Relaxed structures from a DFT study of F on O's site in amorphous In-Ga-Zn oxide (In:Ga:Zn = 3:1:1)

They can include metastable forms and reference structures, such as a clean host or a free molecule. Learned potentials proposed many of the starting structures, and made any amorphous part.

A periodic cell (FGa14In42O97Zn14, charge +1), relaxed in r2SCAN:
168
Lattice="12.9117 0 0 0 12.9117 0 0 0 12.9117" pbc="T T T"
O 0.674 3.402 0.007
O 10.648 3.11 0.215
O 12.245 5.864 0.301
O 10.086 7.987 0.259
O 2.138 8.249 0.471
In 12.129 1.726 0.599
O 10.918 12.764 0.698
O 9.077 5.649 0.847
O 4.897 8.825 0.826
O 8.016 12.455 0.789
In 6.08 11.272 0.863
Zn 8.566 9.07 1.017
In 3.702 6.915 1.111
O 0.839 0.54 1.222
O 3.825 11.462 1.178
O 12.059 9.562 1.28
In 7.025 1.488 1.439
In 0.942 5.189 1.446
In 3.917 0.734 1.465
Ga 7.174 6.068 1.518
In 12.781 11.585 1.472
In 9.153 3.681 1.601
O 3.047 2.751 1.719
In 10.944 6.607 1.657
Zn 0.862 8.614 1.874
O 5.345 5.903 1.952
O 5.762 0.096 2.283
O 7.463 7.749 2.408
O 9.308 10.236 2.383
In 9.542 12.458 2.37
O 8.967 1.723 2.523
O 5.918 2.979 2.536
F 10.861 4.579 2.615
O 0.147 6.96 2.662
O 2.768 5.801 2.775
In 4.171 4.148 2.896
O 7.87 4.835 2.863
In 5.566 8.686 2.867
O 1.112 10.399 2.854
O 6.445 10.548 2.94
Zn 2.997 11.053 2.952
In 1.518 2.006 3.112
Zn 11.011 9.696 3.074
O 12.217 1.803 3.154
O 11.423 11.741 3.194
O 2.881 0.185 3.263
O 0.759 4.097 3.279
O 3.604 9.184 3.313
O 10.161 7.364 3.396
Zn 8.115 10.281 3.933
Ga 6.746 3.89 3.998
Zn 6.252 12.308 3.983
In 11.844 3.631 4.242
In 1.323 6.064 4.314
In 8.293 7.255 4.31
O 8.307 12.243 4.288
Zn 9.162 2.071 4.413
O 3.194 2.801 4.473
In 12.174 0.115 4.62
O 11.809 9.017 4.706
O 5.193 4.602 4.778
O 7.314 2.383 4.924
Ga 11.292 7.289 4.872
In 0.735 9.917 4.89
O 5.66 8.196 5.006
O 1.117 0.967 5.133
O 12.183 5.725 5.082
In 3.349 0.783 5.284
O 9.983 3.647 5.27
O 7.553 5.682 5.375
O 1.708 7.899 5.386
In 3.674 8.775 5.357
O 8.222 9.086 5.431
O 5.068 12.565 5.413
O 10.439 0.953 5.476
O 2.582 10.627 5.549
Zn 5.71 6.326 5.738
O 12.738 11.504 5.964
In 3.542 4.007 6.226
O 9.982 7.2 6.203
In 9.171 12.424 6.24
O 12.435 3.06 6.251
O 1.661 5.073 6.273
O 3.934 6.216 6.604
Ga 0.844 1.925 6.694
Ga 7.029 2.143 6.691
In 9.069 5.074 6.65
Zn 6.585 9.062 6.826
Ga 9.58 8.915 6.927
O 10.074 10.741 6.868
Zn 10.555 2.454 7.005
O 2.633 2.107 7.074
In 12.62 5.052 7.054
O 7.58 0.369 7.247
O 5.335 1.754 7.276
In 2.159 7.08 7.424
Ga 2.524 10.646 7.413
In 5.448 12.453 7.465
O 8.034 3.371 7.57
O 6.082 7.241 7.614
O 3.39 8.981 7.564
O 3.285 12.29 7.69
O 10.823 4.387 7.848
In 11.985 10.876 7.793
O 0.129 6.913 7.852
O 5.87 10.486 7.932
O 4.563 4.176 8.104
O 8.251 9.062 8.199
O 10.059 1.07 8.312
O 0.324 1.233 8.336
Ga 4.803 6.01 8.411
O 1.008 10.208 8.356
O 11.006 8.971 8.539
O 8.729 5.775 8.618
In 2.279 0.78 8.875
Ga 5.032 2.599 8.911
In 7.408 7.369 9.214
In 8.082 0.72 9.35
Zn 7.416 4.265 9.273
O 3.305 6.81 9.26
Ga 10.135 4.756 9.532
Zn 4.053 8.693 9.455
O 5.947 12.794 9.581
In 12.185 7.465 9.656
O 11.939 11.742 9.678
In 11.616 0.982 9.779
O 6.127 5.678 9.786
O 3.742 1.814 9.917
O 6.681 2.488 9.868
In 9.556 9.789 9.876
In 6.372 10.745 10.04
O 8.358 11.562 10.186
O 5.858 8.724 10.329
O 11.162 3.28 10.418
O 0.695 6.033 10.518
In 0.826 10.597 10.463
O 2.195 12.363 10.495
O 10.885 6.085 10.603
O 8.668 8.066 10.69
O 2.615 9.233 10.765
O 8.78 4.371 10.852
O 9.439 1.104 11.001
O 12.562 8.884 11.149
In 4.425 0.197 11.153
In 2.291 7.061 11.326
O 12.753 1.011 11.549
In 12.401 4.625 11.571
Zn 5.399 5.546 11.589
Ga 9.513 2.847 11.674
O 4.989 11.143 11.71
Zn 6.246 2.682 11.82
O 10.262 10.413 11.766
O 4.726 3.825 11.915
In 9.086 6.457 11.859
O 4.352 7.116 11.927
In 9.399 12.226 12.138
Ga 1.366 0.137 12.154
Ga 5.981 8.309 12.229
O 2.923 1.116 12.469
Ga 11.368 9.18 12.526
In 2.833 3.305 12.573
O 6.933 6.652 12.572
O 1.125 11.19 12.579
O 5.59 1.043 12.73
In 3.184 10.03 12.69
O 7.19 9.712 12.77
O 7.923 2.803 12.901
O 2.477 5.441 12.91

A periodic cell (FGa14In42O97Zn14, charge +1), relaxed in HSE06:
168
Lattice="12.9117 0 0 0 12.9117 0 0 0 12.9117" pbc="T T T"
O 2.463 5.447 0.014
O 10.624 3.073 0.223
O 12.21 5.814 0.326
O 10.097 7.985 0.268
In 12.131 1.726 0.512
O 2.149 8.256 0.476
O 10.915 12.763 0.676
O 4.887 8.793 0.843
O 8.025 12.452 0.778
O 9.068 5.647 0.859
In 6.083 11.277 0.86
Zn 8.567 9.06 1.036
In 3.699 6.903 1.108
O 0.806 0.565 1.203
O 3.83 11.465 1.159
O 12.063 9.597 1.259
In 7.028 1.479 1.421
In 0.932 5.196 1.444
In 3.929 0.751 1.456
Ga 7.149 6.051 1.533
In 12.777 11.611 1.462
In 9.144 3.671 1.594
O 3.03 2.756 1.719
In 10.925 6.588 1.664
O 5.319 5.843 1.91
Zn 0.852 8.629 1.862
O 5.766 0.087 2.257
O 7.425 7.724 2.442
O 9.315 10.241 2.389
In 9.546 12.466 2.351
O 8.955 1.715 2.523
O 5.866 2.918 2.534
F 10.834 4.553 2.636
O 0.148 6.962 2.641
O 7.83 4.779 2.842
O 2.768 5.811 2.784
In 4.153 4.152 2.89
In 5.555 8.714 2.88
O 1.096 10.419 2.857
O 6.443 10.555 2.936
Zn 2.982 11.074 2.923
In 1.504 2.017 3.107
Zn 11.037 9.738 3.056
O 2.878 0.217 3.235
O 12.243 1.805 3.231
O 11.424 11.781 3.182
O 0.747 4.111 3.26
O 3.611 9.229 3.329
O 10.148 7.334 3.398
Zn 8.112 10.289 3.924
Ga 6.71 3.822 3.963
Zn 6.241 12.322 3.975
In 11.86 3.64 4.259
In 1.32 6.075 4.301
In 8.297 7.276 4.323
O 8.303 12.243 4.28
Zn 9.18 2.071 4.416
O 3.173 2.826 4.468
In 12.176 0.122 4.64
O 11.834 9.009 4.658
O 5.203 4.587 4.763
O 7.329 2.372 4.931
Ga 11.289 7.3 4.86
In 0.732 9.932 4.889
O 5.623 8.198 5.011
O 12.191 5.742 5.079
In 3.354 0.82 5.246
O 1.134 0.944 5.152
O 10.005 3.641 5.289
O 7.578 5.722 5.389
O 1.718 7.894 5.382
In 3.656 8.797 5.354
O 8.211 9.095 5.431
O 5.053 12.597 5.41
O 10.432 0.933 5.497
O 2.557 10.621 5.579
Zn 5.714 6.32 5.731
O 12.699 11.484 5.963
In 3.541 4.016 6.224
O 10.003 7.229 6.206
In 9.162 12.398 6.212
O 12.463 3.072 6.265
O 1.662 5.082 6.255
O 3.944 6.183 6.614
Ga 0.873 1.932 6.691
Ga 7.056 2.134 6.698
In 9.069 5.072 6.652
Zn 6.572 9.046 6.837
Ga 9.569 8.919 6.933
O 10.065 10.74 6.882
Zn 10.568 2.466 7.012
In 12.625 5.071 7.042
O 2.666 2.093 7.054
O 7.616 0.365 7.255
O 5.371 1.739 7.285
In 2.178 7.068 7.413
Ga 2.523 10.628 7.437
In 5.446 12.458 7.461
O 8.043 3.377 7.563
O 6.071 7.235 7.631
O 3.388 8.966 7.566
O 3.31 12.247 7.746
O 10.838 4.419 7.849
In 11.979 10.861 7.804
O 0.164 6.896 7.885
O 5.893 10.505 7.92
O 4.566 4.155 8.099
O 8.25 9.035 8.209
O 0.37 1.259 8.342
O 10.083 1.115 8.356
Ga 4.801 5.988 8.413
O 1.002 10.208 8.371
O 8.73 5.769 8.615
O 10.998 8.982 8.564
In 2.303 0.763 8.867
Ga 5.045 2.585 8.907
In 7.401 7.347 9.216
Zn 7.43 4.258 9.275
O 3.306 6.795 9.255
In 8.094 0.705 9.353
Ga 10.148 4.773 9.535
Zn 4.053 8.667 9.468
O 5.959 12.793 9.577
In 12.194 7.482 9.66
O 11.976 11.761 9.661
In 11.655 0.98 9.751
O 6.126 5.666 9.785
O 3.76 1.786 9.903
O 6.687 2.485 9.865
In 9.523 9.756 9.887
In 6.361 10.751 10.024
O 8.35 11.543 10.184
O 5.86 8.737 10.343
O 11.171 3.309 10.436
In 0.833 10.606 10.468
O 2.204 12.365 10.497
O 0.694 6.074 10.555
O 10.887 6.11 10.597
O 8.644 8.037 10.698
O 2.619 9.235 10.781
O 8.793 4.381 10.856
O 9.407 1.103 11.013
O 12.554 8.906 11.145
In 4.435 0.194 11.153
In 2.298 7.073 11.338
O 12.771 1.004 11.516
In 12.413 4.651 11.559
Zn 5.393 5.545 11.59
Ga 9.508 2.847 11.667
O 5.005 11.152 11.709
Zn 6.231 2.685 11.814
O 10.242 10.407 11.753
O 4.702 3.823 11.905
In 9.086 6.45 11.874
O 4.344 7.115 11.926
Ga 1.384 0.138 12.143
In 9.399 12.224 12.127
Ga 5.983 8.304 12.243
O 2.929 1.121 12.472
Ga 11.359 9.191 12.521
In 2.826 3.312 12.584
O 6.928 6.648 12.589
O 1.131 11.205 12.579
O 5.586 1.046 12.726
In 3.193 10.026 12.693
O 7.174 9.699 12.812
O 7.91 2.81 12.905
O 0.676 3.408 12.877

A periodic cell (FGa14In42O97Zn14, charge -1), relaxed in r2SCAN:
168
Lattice="12.9117 0 0 0 12.9117 0 0 0 12.9117" pbc="T T T"
O 7.913 2.831 0.031
O 2.479 5.438 0.062
O 10.637 3.072 0.245
O 10.169 7.971 0.255
O 12.145 5.79 0.38
O 2.157 8.27 0.421
In 12.129 1.707 0.526
O 10.933 12.749 0.659
O 9.107 5.646 0.834
O 4.966 8.959 0.758
O 7.993 12.46 0.761
Zn 8.628 9.116 0.884
In 6.067 11.195 0.927
O 0.83 0.581 1.239
In 3.647 6.946 1.185
O 12.099 9.589 1.238
O 3.772 11.431 1.274
In 0.91 5.131 1.438
Ga 7.213 6.142 1.433
In 3.889 0.665 1.519
In 7 1.475 1.491
In 12.832 11.603 1.469
In 9.14 3.678 1.613
O 3.044 2.684 1.761
In 10.926 6.642 1.793
Zn 0.869 8.599 1.822
O 5.439 6.308 2.092
O 5.754 0.058 2.329
O 7.68 7.797 2.266
O 9.326 10.254 2.273
In 9.554 12.468 2.314
O 8.942 1.757 2.535
O 5.963 3.118 2.529
F 10.834 4.51 2.65
O 0.218 6.92 2.618
O 2.816 5.701 2.818
In 5.639 8.486 2.833
O 1.122 10.347 2.816
O 7.886 4.952 2.856
O 6.392 10.429 2.925
In 4.118 4.018 3.031
Zn 11.001 9.793 3.006
Zn 3.001 10.941 3.038
In 1.457 1.903 3.141
O 0.728 4.006 3.245
O 3.586 8.917 3.155
O 11.459 11.744 3.17
O 2.816 0.176 3.315
O 12.163 1.701 3.278
Zn 8.08 10.197 3.875
Ga 6.792 3.986 4.05
In 8.597 6.945 3.983
Zn 6.228 12.13 4.055
O 8.323 12.247 4.053
In 11.816 3.547 4.264
In 1.324 5.981 4.301
Zn 9.116 1.886 4.471
O 3.145 2.795 4.546
O 11.771 8.841 4.456
In 12.084 0.036 4.741
Ga 11.162 7.143 4.692
O 5.206 4.626 4.822
In 0.694 9.767 4.808
O 7.301 2.427 4.918
O 12.182 5.652 5.004
O 5.687 8.215 4.986
O 8.648 8.796 5.016
O 1.059 0.915 5.231
In 3.666 8.65 5.229
O 9.954 3.533 5.302
O 7.614 5.678 5.326
O 1.656 7.84 5.329
O 2.609 10.565 5.313
In 3.287 0.755 5.374
O 5.073 12.738 5.393
O 10.285 0.727 5.604
Zn 5.803 6.404 5.745
O 12.771 11.333 5.915
O 6.99 10.972 6.127
In 8.815 12.085 6.124
O 12.402 3.056 6.283
In 3.553 4.024 6.279
O 1.647 5.07 6.277
O 10.197 7.077 6.307
O 3.951 6.232 6.584
Ga 0.827 1.958 6.738
Ga 6.987 2.166 6.684
In 9.079 5.066 6.674
Ga 9.53 8.826 6.703
O 10.126 10.618 6.752
Zn 6.493 9.275 6.94
Zn 10.499 2.374 6.979
In 12.569 5.093 7.019
O 2.606 2.179 7.123
Ga 2.511 10.667 7.203
O 7.647 0.488 7.293
O 5.315 1.757 7.303
In 2.172 7.093 7.406
O 3.313 8.973 7.364
In 5.613 12.271 7.369
O 3.26 12.332 7.451
O 7.931 3.456 7.556
O 6.071 7.333 7.609
In 11.981 10.803 7.769
O 10.818 4.381 7.859
O 0.175 6.889 7.886
O 8.284 9.027 8.072
O 4.533 4.224 8.164
O 1.07 10.259 8.287
O 0.37 1.21 8.364
Ga 4.811 6.078 8.402
O 5.417 10.359 8.37
O 10.072 1.258 8.479
O 8.741 5.787 8.646
O 11.109 8.975 8.621
In 2.361 0.749 8.811
Ga 5.051 2.62 8.911
O 3.361 6.955 9.239
In 7.426 7.405 9.199
Zn 7.417 4.298 9.285
Zn 4.154 8.941 9.269
In 8.098 0.768 9.362
Ga 10.159 4.741 9.542
O 11.977 11.739 9.634
O 6.017 12.8 9.585
In 12.236 7.483 9.677
In 11.669 0.985 9.77
O 6.133 5.722 9.767
In 9.584 9.784 9.8
O 3.755 1.829 9.916
O 6.671 2.541 9.911
O 8.4 11.541 10.148
In 6.396 10.764 10.243
O 5.928 8.691 10.384
In 0.896 10.61 10.401
O 2.244 12.369 10.449
O 11.197 3.302 10.47
O 0.752 6.086 10.582
O 10.936 6.083 10.591
O 8.746 8.06 10.648
O 2.71 9.306 10.725
O 8.806 4.375 10.867
O 9.379 1.1 11.072
In 4.502 0.278 11.158
O 12.674 8.898 11.169
In 2.38 7.144 11.284
O 12.791 0.992 11.528
Zn 5.393 5.564 11.544
In 12.429 4.668 11.582
Ga 9.512 2.843 11.697
O 10.282 10.386 11.732
In 9.165 6.466 11.846
O 4.99 11.241 11.808
Zn 6.265 2.736 11.861
O 4.727 3.859 11.949
O 4.364 7.092 12.021
Ga 1.416 0.137 12.099
In 9.377 12.182 12.123
Ga 6 8.307 12.226
O 2.943 1.106 12.482
O 6.971 6.644 12.516
Ga 11.424 9.191 12.492
In 2.86 3.304 12.634
O 1.164 11.223 12.557
O 7.245 9.771 12.653
In 3.217 10.063 12.691
O 5.574 1.126 12.786
O 0.687 3.387 12.889

A periodic cell (FGa14In42O97Zn14, charge -1), relaxed in HSE06:
168
Lattice="12.9117 0 0 0 12.9117 0 0 0 12.9117" pbc="T T T"
O 7.897 2.844 0.04
O 2.464 5.421 0.092
O 10.609 3.032 0.254
O 10.19 7.966 0.255
In 12.126 1.706 0.436
O 12.112 5.731 0.405
O 2.176 8.266 0.431
O 10.922 12.753 0.641
O 4.961 8.983 0.737
O 9.105 5.649 0.837
O 7.994 12.462 0.756
Zn 8.639 9.106 0.895
In 6.069 11.19 0.92
O 0.784 0.611 1.241
In 3.635 6.906 1.17
O 12.107 9.617 1.217
O 3.766 11.451 1.238
In 0.891 5.116 1.438
Ga 7.207 6.162 1.441
In 3.891 0.669 1.509
In 6.994 1.473 1.48
In 12.819 11.627 1.459
In 9.126 3.675 1.606
O 3.024 2.666 1.765
In 10.907 6.62 1.794
Zn 0.865 8.611 1.811
O 5.435 6.381 2.081
O 5.751 0.057 2.309
O 7.686 7.802 2.281
O 9.341 10.268 2.261
In 9.549 12.476 2.305
O 8.922 1.756 2.536
O 5.922 3.095 2.537
O 0.232 6.911 2.599
F 10.799 4.482 2.682
O 7.85 4.939 2.835
O 2.837 5.686 2.837
In 5.613 8.499 2.819
O 1.096 10.365 2.817
O 6.384 10.428 2.912
Zn 11.026 9.82 2.988
Zn 2.979 10.96 2.995
In 1.431 1.882 3.134
In 4.08 3.975 3.062
O 0.722 4.001 3.229
O 3.586 8.995 3.16
O 11.455 11.779 3.16
O 2.807 0.184 3.295
O 12.183 1.699 3.38
Zn 8.085 10.194 3.831
Ga 6.766 3.968 4.03
In 8.589 6.952 3.988
Zn 6.225 12.141 4.044
O 8.324 12.229 4.054
In 11.833 3.557 4.288
In 1.332 5.992 4.285
O 11.791 8.836 4.424
Zn 9.13 1.898 4.475
O 3.122 2.779 4.563
Ga 11.174 7.151 4.682
In 12.076 0.027 4.766
O 5.198 4.611 4.819
In 0.691 9.777 4.804
O 7.314 2.442 4.927
O 12.197 5.666 5.004
O 5.64 8.199 4.96
O 8.629 8.804 4.999
In 3.655 8.705 5.214
O 1.074 0.87 5.267
O 9.978 3.532 5.326
O 7.628 5.692 5.325
O 1.675 7.845 5.314
O 2.57 10.577 5.346
In 3.277 0.741 5.358
O 5.05 12.718 5.39
O 10.276 0.714 5.615
Zn 5.794 6.407 5.739
O 12.72 11.303 5.915
In 8.811 12.074 6.12
O 1.654 5.079 6.25
O 6.985 10.987 6.174
O 12.433 3.068 6.304
In 3.549 4.018 6.29
O 10.189 7.097 6.278
O 3.961 6.192 6.615
Ga 0.853 1.957 6.737
Ga 7.014 2.164 6.69
In 9.082 5.065 6.674
Ga 9.497 8.83 6.677
O 10.106 10.607 6.773
Zn 10.511 2.381 6.99
In 12.588 5.105 7.012
Zn 6.485 9.29 6.988
O 2.629 2.173 7.122
Ga 2.509 10.662 7.226
O 7.684 0.495 7.301
O 5.352 1.732 7.309
In 2.196 7.094 7.385
O 3.317 8.968 7.354
In 5.615 12.282 7.369
O 3.271 12.316 7.472
O 7.948 3.459 7.555
O 6.062 7.335 7.621
In 11.974 10.767 7.776
O 10.838 4.42 7.86
O 0.218 6.866 7.917
O 8.288 9 8.078
O 4.544 4.199 8.166
O 1.068 10.248 8.296
O 0.41 1.23 8.372
Ga 4.808 6.059 8.406
O 5.403 10.372 8.387
O 10.096 1.28 8.509
O 8.743 5.782 8.64
O 11.116 8.977 8.662
In 2.384 0.74 8.807
Ga 5.067 2.599 8.906
O 3.364 6.955 9.236
In 7.422 7.384 9.197
Zn 7.43 4.292 9.287
Zn 4.166 8.926 9.27
In 8.105 0.755 9.365
Ga 10.174 4.758 9.544
O 12.01 11.741 9.609
O 6.035 12.801 9.583
In 11.71 0.957 9.731
In 12.254 7.494 9.684
O 6.133 5.714 9.764
In 9.562 9.752 9.809
O 3.777 1.799 9.908
O 6.676 2.541 9.913
O 8.396 11.516 10.148
In 6.39 10.771 10.237
O 5.937 8.699 10.395
In 0.902 10.612 10.401
O 2.247 12.363 10.439
O 11.2 3.332 10.49
O 0.758 6.122 10.622
O 10.945 6.105 10.588
O 8.73 8.033 10.649
O 2.715 9.31 10.74
O 8.817 4.388 10.869
O 9.331 1.099 11.083
In 4.518 0.279 11.163
O 12.679 8.915 11.168
In 2.392 7.168 11.279
O 12.805 0.975 11.49
Zn 5.391 5.567 11.541
In 12.439 4.691 11.573
Ga 9.505 2.844 11.688
O 10.274 10.387 11.719
O 5.013 11.256 11.802
Zn 6.251 2.746 11.86
In 9.173 6.462 11.853
O 4.708 3.866 11.958
O 4.354 7.085 12.026
Ga 1.432 0.13 12.075
In 9.369 12.178 12.119
Ga 6.011 8.313 12.232
O 2.94 1.107 12.477
O 6.968 6.648 12.527
Ga 11.423 9.205 12.483
In 2.855 3.301 12.649
O 1.161 11.239 12.556
O 7.252 9.765 12.675
In 3.23 10.055 12.691
O 5.563 1.138 12.787
O 0.687 3.387 12.846

A periodic cell (Ga14In42O98Zn14), relaxed in r2SCAN:
168
Lattice="12.9117 0 0 0 12.9117 0 0 0 12.9117" pbc="T T T"
O 7.922 2.83 0.023
O 0.69 3.406 0.002
O 2.467 5.499 0.041
O 10.675 3.114 0.247
O 10.223 7.897 0.279
O 12.229 5.788 0.363
O 2.13 8.332 0.48
In 12.159 1.74 0.638
Zn 8.828 9.34 0.552
O 8.063 12.417 0.738
O 10.972 12.76 0.687
O 8.864 5.62 0.885
O 4.992 8.968 0.851
In 6.025 11.137 0.921
O 0.855 0.567 1.313
Ga 6.968 5.95 1.315
In 3.626 7.029 1.304
O 12.11 9.585 1.319
O 3.747 11.488 1.327
In 7.088 1.388 1.37
In 4.011 0.866 1.535
In 0.961 5.139 1.469
In 12.796 11.61 1.496
O 2.921 2.795 1.733
In 9.221 3.665 1.657
O 5.178 5.619 1.656
In 11.053 6.596 1.787
Zn 0.904 8.648 1.924
O 9.288 10.212 2.25
O 5.818 12.89 2.212
In 9.561 12.44 2.334
O 8.954 1.699 2.523
O 5.654 2.665 2.531
O 7.324 7.392 2.479
O 0.168 6.998 2.653
O 7.595 4.541 2.802
O 2.66 5.713 2.831
In 4.088 4.152 2.877
O 10.41 4.872 2.933
O 1.178 10.414 2.889
In 5.684 8.554 2.967
Zn 10.959 9.667 3.038
O 6.407 10.459 2.977
Zn 2.87 11.331 3.066
O 12.107 1.817 3.192
In 1.439 2.039 3.18
O 3.65 8.31 3.173
O 11.425 11.732 3.207
O 2.954 0.357 3.349
O 0.607 4.115 3.317
O 10.146 7.574 3.424
In 8.619 6.195 3.666
Zn 8.137 10.146 3.812
Ga 6.535 3.529 3.937
Zn 6.249 12.273 3.968
O 8.283 12.255 4.099
In 11.638 3.714 4.194
In 1.204 6.075 4.338
Zn 9.124 1.898 4.45
O 3.155 2.889 4.504
In 12.11 0.114 4.685
O 5.248 4.607 4.748
O 11.781 9.119 4.706
O 7.248 2.18 4.935
In 0.734 9.91 4.912
Ga 11.166 7.445 5.014
O 1.079 0.997 5.138
O 12.057 5.844 5.14
O 5.715 8.351 5.144
In 3.64 8.494 5.282
O 2.728 10.508 5.324
In 3.409 0.891 5.388
O 9.857 3.518 5.385
O 7.693 5.791 5.405
O 1.585 7.903 5.426
O 5.132 12.622 5.431
O 10.318 0.763 5.564
Zn 5.882 6.406 5.717
O 8.147 9.891 5.704
O 12.824 11.512 6
In 8.963 12.093 6.076
O 12.376 3.105 6.211
In 3.538 4.128 6.187
O 1.63 5.13 6.304
O 9.957 7.422 6.378
O 3.95 6.335 6.471
Ga 0.818 2.008 6.67
Ga 7.043 2.086 6.73
In 9.029 5.08 6.751
Ga 9.43 9.099 6.919
Zn 6.499 9.189 6.853
Zn 10.509 2.397 6.982
O 2.61 2.191 7.068
In 12.566 5.088 7.052
O 10.142 10.829 7.139
Ga 2.603 10.662 7.235
O 7.622 0.314 7.265
O 5.331 1.745 7.316
In 2.133 7.093 7.461
O 3.372 8.983 7.496
O 3.26 12.367 7.49
In 5.478 12.454 7.512
O 7.921 3.408 7.587
O 6.12 7.254 7.621
O 10.792 4.431 7.876
O 0.122 6.908 7.915
In 12.067 10.926 7.877
O 4.551 4.247 8.053
O 5.738 10.493 8.094
O 0.33 1.279 8.316
O 8.23 9.124 8.32
O 1.131 10.338 8.321
Ga 4.826 6.075 8.388
O 10.075 1.253 8.462
O 8.704 5.778 8.707
In 2.284 0.778 8.821
O 11.156 9.066 8.772
Ga 5.021 2.677 8.909
O 3.334 6.864 9.24
Zn 7.393 4.297 9.333
In 7.401 7.404 9.272
In 8.141 0.734 9.361
Zn 4.051 8.789 9.399
Ga 10.151 4.765 9.579
O 6.014 12.805 9.646
In 12.209 7.489 9.724
In 11.672 1.069 9.818
O 6.088 5.714 9.799
O 12.028 11.81 9.775
O 3.741 1.815 9.866
O 6.655 2.53 9.887
In 9.587 9.781 9.93
In 6.417 10.766 10.181
O 8.438 11.576 10.237
O 5.833 8.747 10.337
O 11.206 3.311 10.454
In 0.918 10.642 10.458
O 2.246 12.421 10.49
O 0.731 6.085 10.574
O 10.908 6.089 10.652
O 8.699 8.055 10.754
O 2.664 9.303 10.779
O 8.801 4.374 10.896
O 9.443 1.135 11.06
In 4.454 0.275 11.172
O 12.717 8.897 11.228
In 2.284 7.154 11.408
O 12.803 1.06 11.592
In 12.441 4.647 11.582
Zn 5.256 5.615 11.57
Ga 9.514 2.861 11.726
Zn 6.249 2.782 11.837
O 4.66 3.845 11.767
O 4.955 11.221 11.798
In 9.107 6.439 11.919
O 4.301 7.2 12.033
O 10.179 10.288 11.97
In 9.476 12.244 12.119
Ga 1.414 0.181 12.173
Ga 5.938 8.333 12.227
O 2.956 1.149 12.516
O 6.872 6.676 12.46
In 2.832 3.356 12.582
Ga 11.503 9.122 12.56
O 7.198 9.776 12.604
O 1.155 11.253 12.597
O 5.58 1.161 12.744
In 3.189 10.105 12.749
